Relaxed crystal structures

CdZn2TeSe2 (Cmc21), relaxed in r2SCAN+rVV10:
{"group": "Cmc2_1", "cell": {"a": 12.665, "b": 7.234, "c": 6.828}, "sites": [["Zn", "8b", 0.178, 0.156, 0], ["Cd", "4a", 0, 0.3111, 0.473], ["Te", "4a", 0, 0.3089, 0.8843], ["Se", "8b", 0.1798, 0.156, 0.3603]]}
